Relaxed point defects in Zr3N4 (Pnma)

Each is one defect in a periodic cell, named by the atoms that it adds and removes. Nearby atoms may have rearranged, and its site needn't be the most stable one. Unless it was free, the lattice is the bulk crystal's, which may come from another functional.

Tl in place of one Zr atom (N48TlZr35, charge -1), loosely relaxed in r2SCAN:
84
Lattice="9.7969 0 0 0 9.8461 0 0 0 10.8171" pbc="T T T"
N 8.391 0.822 0.184
N 8.365 4.113 0.198
N 8.361 7.377 0.2
N 5.91 2.465 0.308
N 5.888 5.741 0.296
N 5.909 9.021 0.309
Zr 3.871 2.474 1.028
Zr 3.839 5.742 1.009
Zr 3.871 9.014 1.026
Zr 0.681 0.817 1.324
Zr 0.664 4.094 1.369
Zr 0.665 7.387 1.368
Zr 7.533 2.449 1.603
Zr 7.508 5.733 1.607
Zr 7.535 9.015 1.599
N 2.574 0.818 2.32
N 2.576 4.106 2.333
N 2.573 7.377 2.335
N 9.721 2.444 2.431
N 9.722 9.04 2.431
N 9.707 5.74 2.451
N 4.873 5.742 2.949
N 4.857 2.452 2.977
N 4.855 9.031 2.978
N 7.467 0.817 3.074
N 7.472 4.092 3.086
N 7.472 7.388 3.086
Zr 2.656 2.454 3.82
Zr 2.648 5.74 3.832
Zr 2.658 9.021 3.822
Zr 5.607 0.821 4.093
Zr 5.578 4.104 4.068
Zr 5.582 7.386 4.07
Zr 8.754 2.467 4.389
Zr 8.754 5.741 4.401
Zr 8.757 9.017 4.387
N 1.014 2.458 5.085
N 1.018 5.74 5.102
N 1.016 9.027 5.085
N 3.516 0.822 5.207
N 3.525 4.113 5.197
N 3.52 7.373 5.2
N 6.33 2.468 5.606
N 6.319 5.739 5.606
N 6.326 9.008 5.606
N 8.799 0.819 5.658
N 8.797 4.099 5.711
N 8.799 7.386 5.708
Zr 1.055 0.82 6.426
Zr 1.048 4.094 6.426
Zr 1.054 7.389 6.425
Zr 4.257 2.455 6.764
Zr 4.215 5.739 6.771
Zr 4.265 9.025 6.766
Zr 7.167 4.113 7.001
Zr 7.174 7.38 7.003
Zr 7.266 0.826 7.065
N 2.308 2.546 7.63
N 2.309 8.935 7.631
N 2.323 5.742 7.742
N 5.022 0.819 7.831
N 4.973 4.107 7.84
N 4.975 7.375 7.843
N 9.63 0.822 8.246
N 0.032 4.115 8.376
N 0.028 7.373 8.373
N 7.208 2.49 8.511
N 7.213 5.744 8.499
N 7.209 8.996 8.513
Tl 2.271 0.821 9.188
Zr 2.219 4.102 9.254
Zr 2.222 7.39 9.255
Zr 9.11 2.468 9.472
Zr 9.094 5.742 9.485
Zr 9.111 9.021 9.467
Zr 5.955 0.817 9.807
Zr 5.947 4.099 9.801
Zr 5.95 7.381 9.804
N 3.927 0.82 10.548
N 3.882 4.093 10.507
N 3.882 7.39 10.51
N 1.398 5.742 10.62
N 1.307 2.568 10.673
N 1.313 8.912 10.675

Tl in place of one Zr atom (N48TlZr35, charge +1), loosely relaxed in r2SCAN:
84
Lattice="9.7969 0 0 0 9.8461 0 0 0 10.8171" pbc="T T T"
N 8.399 4.128 0.217
N 8.551 7.222 0.175
N 5.856 8.97 0.248
N 7.958 1.055 0.326
N 5.84 2.527 0.286
N 5.954 5.746 0.358
N 8.877 0.053 0.565
Zr 3.844 2.471 1.037
Zr 3.928 5.715 1.013
Zr 3.824 8.994 1.005
Zr 0.828 7.189 1.077
Zr 0.67 3.976 1.381
Zr 7.692 5.773 1.495
Tl 0.745 0.709 1.741
Zr 7.329 2.57 1.744
Zr 7.22 9.063 1.749
N 2.549 7.491 2.338
N 2.769 0.817 2.423
N 2.599 4.02 2.358
N 9.528 2.572 2.501
N 0.101 5.747 2.455
N 5.069 2.47 2.913
N 5.052 9.041 2.899
N 4.771 5.769 3.03
N 7.601 7.464 3.139
N 7.59 0.763 3.237
N 7.48 4.259 3.157
Zr 2.554 5.76 3.71
Zr 2.719 2.493 3.945
Zr 2.753 9.025 3.92
Zr 5.641 0.872 4.143
Zr 5.605 4.158 4.102
Zr 5.581 7.36 4.082
Zr 8.794 5.744 4.362
Zr 8.745 2.447 4.475
Zr 8.551 9.034 4.622
N 0.934 9.044 4.919
N 1.031 2.422 5.109
N 1.046 5.743 5.115
N 3.614 0.819 5.231
N 3.517 4.064 5.229
N 3.552 7.436 5.189
N 6.347 2.472 5.635
N 6.277 5.751 5.628
N 8.818 4.128 5.726
N 6.398 8.995 5.654
N 8.795 7.337 5.783
N 8.811 0.835 5.861
Zr 1.063 4.09 6.435
Zr 1.054 7.393 6.372
Zr 1.062 0.803 6.481
Zr 4.207 5.688 6.735
Zr 4.257 2.43 6.832
Zr 4.26 9.022 6.799
Zr 7.2 4.061 7.021
Zr 7.153 7.327 7.016
Zr 7.201 0.79 7.16
N 2.311 9.041 7.632
N 2.323 2.401 7.727
N 2.314 5.668 7.683
N 5.018 0.795 7.874
N 4.952 4.099 7.864
N 4.827 7.35 7.912
N 0.124 7.311 8.326
N 0.037 4.021 8.371
N 0.029 0.793 8.475
N 7.215 2.472 8.542
N 7.209 5.722 8.505
N 7.233 8.942 8.535
Zr 2.428 7.373 9.092
Zr 2.284 4.053 9.224
Zr 2.15 0.796 9.358
Zr 9.144 5.697 9.405
Zr 9.175 8.892 9.447
Zr 9.101 2.471 9.559
Zr 5.95 4.125 9.806
Zr 5.925 7.347 9.79
Zr 5.915 0.843 9.882
N 3.889 4.122 10.514
N 3.917 7.319 10.538
N 1.546 8.825 10.48
N 3.855 0.822 10.556
N 1.407 2.513 10.59
N 1.444 5.715 10.604

Tl in place of one Zr atom (N48TlZr35, charge +3), loosely relaxed in r2SCAN:
84
Lattice="9.7969 0 0 0 9.8461 0 0 0 10.8171" pbc="T T T"
N 2.241 2.233 0.018
N 8.383 0.805 0.112
N 8.374 4.091 0.199
N 8.325 7.358 0.231
N 5.893 2.339 0.259
N 5.858 5.7 0.27
N 5.765 9.121 0.273
Zr 3.812 5.708 0.99
Zr 4.045 2.464 1.204
Zr 3.785 8.907 1.151
Zr 0.629 0.644 1.38
Zr 0.638 4.181 1.434
Zr 0.649 7.355 1.351
Zr 7.596 2.443 1.548
Zr 7.467 5.714 1.575
Zr 7.43 8.969 1.622
N 2.684 0.777 2.144
N 2.605 4.065 2.321
N 2.609 7.385 2.322
N 9.76 2.405 2.355
N 9.757 5.723 2.501
N 9.708 8.991 2.46
N 4.879 5.719 2.943
N 7.482 0.801 3.03
N 4.923 8.993 2.957
N 4.878 2.446 3.061
N 7.502 4.067 3.071
N 7.486 7.355 3.083
Zr 2.654 5.711 3.819
Zr 2.667 2.449 3.865
Zr 2.687 8.983 3.942
Zr 5.656 0.786 4.109
Zr 5.628 4.11 4.066
Zr 5.615 7.345 4.059
Zr 8.794 2.451 4.341
Zr 8.743 5.725 4.411
Zr 8.759 8.989 4.399
N 1.03 2.425 5.088
N 1.027 5.729 5.097
N 1.023 9.011 5.12
N 3.547 0.787 5.176
N 3.502 4.068 5.192
N 3.537 7.39 5.197
N 8.827 0.816 5.599
N 6.326 2.447 5.638
N 6.32 5.708 5.598
N 6.356 9.026 5.628
N 8.81 4.072 5.717
N 8.802 7.36 5.714
Zr 1.055 4.068 6.377
Zr 1.051 7.359 6.426
Zr 1.079 0.803 6.51
Zr 4.242 5.766 6.738
Zr 4.257 2.476 6.753
Zr 4.331 9.003 6.759
Zr 7.156 4.116 6.94
Zr 7.346 0.815 6.988
Zr 7.226 7.363 7.054
N 2.33 2.482 7.68
N 2.355 5.811 7.708
N 2.333 8.977 7.655
N 5.013 7.367 7.825
N 5.026 0.81 7.919
N 4.839 4.12 7.888
N 9.514 0.824 8.16
N 0.152 4.115 8.399
N 0.039 7.349 8.372
N 7.182 2.52 8.465
N 7.218 5.696 8.495
N 7.242 8.975 8.531
Zr 2.396 4.226 9.046
Tl 3.024 0.704 9.165
Zr 9.045 2.474 9.311
Zr 2.205 7.454 9.268
Zr 9.183 9.035 9.437
Zr 9.107 5.733 9.49
Zr 6.265 0.76 9.762
Zr 5.926 4.058 9.771
Zr 5.91 7.378 9.807
N 1.137 2.576 10.532
N 3.876 4.017 10.537
N 3.864 7.374 10.502
N 1.417 5.711 10.648
N 1.298 8.887 10.71

Tl in place of one Zr atom (N48TlZr35, atomic moments summing to 0.7 μB), loosely relaxed in r2SCAN:
84
Lattice="9.7969 0 0 0 9.8461 0 0 0 10.8171" pbc="T T T"
N 8.41 4.161 0.223
N 8.523 7.34 0.231
N 8.887 0.316 0.284
N 7.846 1.182 0.274
N 5.788 2.559 0.289
N 5.889 9.01 0.301
N 5.956 5.769 0.36
Zr 3.797 2.486 1.033
Zr 3.927 5.747 1.021
Zr 3.838 9.022 1.043
Zr 0.831 7.202 1.117
Zr 0.659 3.946 1.391
Zr 7.686 5.788 1.521
Zr 7.466 9.064 1.573
Zr 7.254 2.582 1.788
Tl 0.548 0.431 2.084
N 2.569 7.451 2.331
N 2.734 0.848 2.414
N 2.597 4.023 2.358
N 0.074 5.735 2.447
N 9.538 2.513 2.486
N 5.091 2.473 2.909
N 4.787 5.767 3.038
N 4.934 9.027 2.973
N 7.586 7.468 3.108
N 7.546 0.765 3.176
N 7.474 4.261 3.155
Zr 2.587 5.743 3.732
Zr 2.718 2.468 3.927
Zr 2.764 9.016 3.914
Zr 5.647 0.837 4.118
Zr 5.597 4.157 4.125
Zr 5.616 7.385 4.062
Zr 8.804 5.732 4.366
Zr 8.747 2.442 4.464
Zr 8.603 9.015 4.569
N 0.968 9.024 4.992
N 1.036 2.419 5.101
N 1.051 5.714 5.111
N 3.597 0.812 5.244
N 3.542 4.063 5.229
N 3.534 7.408 5.214
N 6.359 2.464 5.644
N 6.292 5.741 5.644
N 6.4 8.982 5.634
N 8.819 4.114 5.725
N 8.811 0.817 5.81
N 8.807 7.332 5.751
Zr 1.059 4.069 6.442
Zr 1.088 7.371 6.373
Zr 1.077 0.789 6.47
Zr 4.221 5.7 6.747
Zr 4.261 2.428 6.821
Zr 4.258 9.012 6.804
Zr 7.215 4.052 7.04
Zr 7.182 7.326 7.013
Zr 7.229 0.787 7.149
N 2.335 2.395 7.732
N 2.321 5.672 7.679
N 2.326 9.031 7.666
N 5.039 0.789 7.858
N 4.959 4.09 7.869
N 4.861 7.35 7.918
N 0.105 7.258 8.291
N 0.023 0.794 8.4
N 0.014 4.007 8.377
N 7.223 2.46 8.545
N 7.219 5.726 8.521
N 7.252 8.944 8.536
Zr 2.427 7.366 9.118
Zr 2.279 4.046 9.227
Zr 2.124 0.802 9.387
Zr 9.153 5.64 9.428
Zr 9.231 8.856 9.385
Zr 9.1 2.395 9.621
Zr 5.939 4.149 9.808
Zr 5.95 7.382 9.807
Zr 5.882 0.874 9.871
N 3.878 4.167 10.513
N 3.934 7.365 10.545
N 1.492 8.821 10.469
N 3.843 0.822 10.55
N 1.417 2.545 10.569
N 1.437 5.742 10.591

Tl in place of one Zr atom (N48TlZr35, charge +2, atomic moments summing to 0.7 μB), loosely relaxed in r2SCAN:
84
Lattice="9.7969 0 0 0 9.8461 0 0 0 10.8171" pbc="T T T"
N 8.393 4.122 0.202
N 8.567 7.225 0.162
N 5.865 9.021 0.235
N 8.028 1.094 0.274
N 5.85 2.507 0.303
N 5.961 5.768 0.368
N 8.769 0.07 0.527
Zr 3.846 2.474 1.043
Zr 3.938 5.733 1.017
Zr 3.828 9.016 0.998
Zr 0.836 7.184 1.084
Zr 0.677 3.95 1.368
Zr 7.716 5.771 1.488
Zr 7.317 2.594 1.785
Tl 0.682 0.614 1.86
Zr 7.09 8.999 1.868
N 2.567 7.478 2.335
N 2.781 0.807 2.421
N 2.596 4.007 2.357
N 0.089 5.732 2.438
N 9.516 2.545 2.486
N 5.076 2.464 2.927
N 5.092 9.016 2.893
N 4.768 5.758 3.045
N 7.476 4.247 3.147
N 7.561 0.753 3.191
N 7.587 7.429 3.151
Zr 2.569 5.74 3.71
Zr 2.727 2.477 3.938
Zr 2.762 9.013 3.914
Zr 5.596 4.147 4.115
Zr 5.565 7.325 4.133
Zr 5.639 0.881 4.183
Zr 8.802 5.735 4.359
Zr 8.757 2.45 4.478
Zr 8.57 9.022 4.63
N 0.947 9.039 4.916
N 1.036 2.415 5.099
N 1.051 5.738 5.104
N 3.619 0.808 5.229
N 3.517 4.057 5.236
N 3.557 7.433 5.199
N 6.351 2.469 5.634
N 6.276 5.746 5.635
N 8.821 4.122 5.718
N 6.408 8.997 5.664
N 8.815 0.831 5.839
N 8.804 7.332 5.771
Zr 1.083 4.089 6.419
Zr 1.075 7.387 6.359
Zr 1.071 0.801 6.477
Zr 4.25 2.442 6.836
Zr 4.216 5.693 6.76
Zr 4.259 9.026 6.807
Zr 7.205 4.073 7.023
Zr 7.171 7.338 7.03
Zr 7.219 0.794 7.161
N 2.308 9.042 7.636
N 2.32 2.405 7.723
N 2.316 5.689 7.683
N 5.026 0.801 7.859
N 4.94 4.098 7.89
N 4.838 7.357 7.92
N 0.037 4.045 8.336
N 0.107 7.306 8.296
N 0.011 0.802 8.456
N 7.21 2.484 8.539
N 7.21 5.725 8.507
N 7.236 8.949 8.537
Zr 2.426 7.385 9.097
Zr 2.313 4.07 9.224
Zr 2.123 0.821 9.369
Zr 9.148 5.71 9.402
Zr 9.196 8.87 9.412
Zr 9.126 2.522 9.497
Zr 5.874 0.862 9.841
Zr 5.97 4.128 9.827
Zr 5.934 7.368 9.798
N 3.84 0.837 10.539
N 3.905 4.129 10.529
N 3.917 7.343 10.538
N 1.498 8.849 10.483
N 1.397 2.532 10.567
N 1.454 5.72 10.592
